Relaxed crystal structures

Hg3Se2S (C2), relaxed in r2SCAN+rVV10:
{"group": "C2", "cell": {"a": 7.349, "b": 4.275, "c": 9.702, "beta": 90.59}, "sites": [["Hg", "2a", 0, 0.7, 0], ["Hg", "4c", 0.3557, 0.6503, 0.3388], ["S", "2b", 0, 0.4984, 0.5], ["Se", "4c", 0.2423, 0.2522, 0.1692]]}

HgW2Se4 (P-3m1), relaxed in r2SCAN+rVV10:
{"group": "P-3m1", "cell": {"a": 3.298, "c": 16.141}, "sites": [["Hg", "1a", 0, 0, 0], ["W", "2d", "2/3", "1/3", 0.2963], ["Se", "2d", "1/3", "2/3", 0.1931], ["Se", "2d", "1/3", "2/3", 0.3996]]}

HgMo3Se6 (C2/m), relaxed in r2SCAN+rVV10:
{"group": "C2/m", "cell": {"a": 17.178, "b": 3.302, "c": 15.897, "beta": 90.4}, "sites": [["Hg", "4i", 0.3334, 0, -0.0001], ["Mo", "4i", 0.2207, 0, 0.294], ["Mo", "4i", 0.5542, 0, 0.2944], ["Mo", "4i", 0.8877, 0, 0.2935], ["Se", "4i", 0.1088, 0, 0.1899], ["Se", "4i", 0.4429, 0, 0.1892], ["Se", "4i", 0.7756, 0, 0.1899], ["Se", "4i", 0.1105, 0, 0.3987], ["Se", "4i", 0.4436, 0, 0.3981], ["Se", "4i", 0.7773, 0, 0.3981]]}

Hg3Mo8Se16 (R-3m), relaxed in r2SCAN+rVV10:
{"group": "R-3m", "cell": {"a": 6.602, "c": 47.913}, "sites": [["Hg", "9e", 0.5, 0, 0], ["Mo", "6c", 0, 0, 0.0983], ["Mo", "18h", 0.4998, 0.5002, 0.0983], ["Se", "6c", 0, 0, 0.2696], ["Se", "18h", 0.5001, 0.4999, 0.2697], ["Se", "6c", 0, 0, 0.2004], ["Se", "18h", 0.5, 0.5, 0.2004]]}

Hg3Re8Se16 (P-1), relaxed in r2SCAN+rVV10:
{"group": "P-1", "cell": {"a": 6.603, "b": 6.773, "c": 16.199, "alpha": 98.98, "beta": 77.8, "gamma": 119.72}, "sites": [["Hg", "1d", 0.5, 0, 0], ["Hg", "1c", 0, 0.5, 0], ["Hg", "1e", 0.5, 0.5, 0], ["Re", "2i", 0.866, 0.0726, 0.294], ["Re", "2i", 0.4727, 0.657, 0.296], ["Re", "2i", 0.9175, 0.6825, 0.2985], ["Re", "2i", 0.4209, 0.0464, 0.291], ["Se", "2i", 0.7042, 0.8254, 0.4139], ["Se", "2i", 0.6366, 0.904, 0.1757], ["Se", "2i", 0.2007, 0.7744, 0.4001], ["Se", "2i", 0.1364, 0.9534, 0.1895], ["Se", "2i", 0.7109, 0.3152, 0.3852], ["Se", "2i", 0.6276, 0.4143, 0.2043], ["Se", "2i", 0.2225, 0.2813, 0.3742], ["Se", "2i", 0.1167, 0.4481, 0.2153]]}

Hg3Mo8Se16 (R3m), relaxed in r2SCAN+rVV10:
{"group": "R3m", "cell": {"a": 6.602, "c": 47.846}, "sites": [["Hg", "9b", 0.501, 0.499, 0], ["Mo", "3a", 0, 0, 0.9016], ["Mo", "9b", 0.4998, 0.5002, 0.9017], ["Mo", "3a", 0, 0, 0.4312], ["Mo", "9b", 0.5, 0.5, 0.4315], ["Se", "3a", 0, 0, 0.6029], ["Se", "9b", 0.4999, 0.5001, 0.6031], ["Se", "3a", 0, 0, 0.5337], ["Se", "9b", 0.5, 0.5, 0.5336], ["Se", "3a", 0, 0, 0.7302], ["Se", "9b", 0.4994, 0.5006, 0.73], ["Se", "3a", 0, 0, 0.7995], ["Se", "9b", 0.5003, 0.4997, 0.7994]]}

HgMo3Se6 (P-6m2), relaxed in r2SCAN+rVV10:
{"group": "P-6m2", "cell": {"a": 3.305, "c": 22.571}, "sites": [["Hg", "1a", 0, 0, 0], ["Mo", "2g", 0, 0, 0.2101], ["Mo", "1d", "1/3", "2/3", 0.5], ["Se", "2h", "1/3", "2/3", 0.1366], ["Se", "2h", "1/3", "2/3", 0.2836], ["Se", "2g", 0, 0, 0.4266]]}

HgMo3Se6 (P-3m1), relaxed in r2SCAN+rVV10:
{"group": "P-3m1", "cell": {"a": 3.305, "c": 44.936}, "sites": [["Hg", "2d", "1/3", "2/3", 0.0308], ["Mo", "2d", "1/3", "2/3", 0.1358], ["Mo", "2d", "2/3", "1/3", 0.2815], ["Mo", "2d", "1/3", "2/3", 0.4272], ["Se", "2d", "2/3", "1/3", 0.0989], ["Se", "2d", "2/3", "1/3", 0.1727], ["Se", "2d", "1/3", "2/3", 0.2446], ["Se", "2d", "1/3", "2/3", 0.3184], ["Se", "2d", "2/3", "1/3", 0.3903], ["Se", "2d", "2/3", "1/3", 0.464]]}
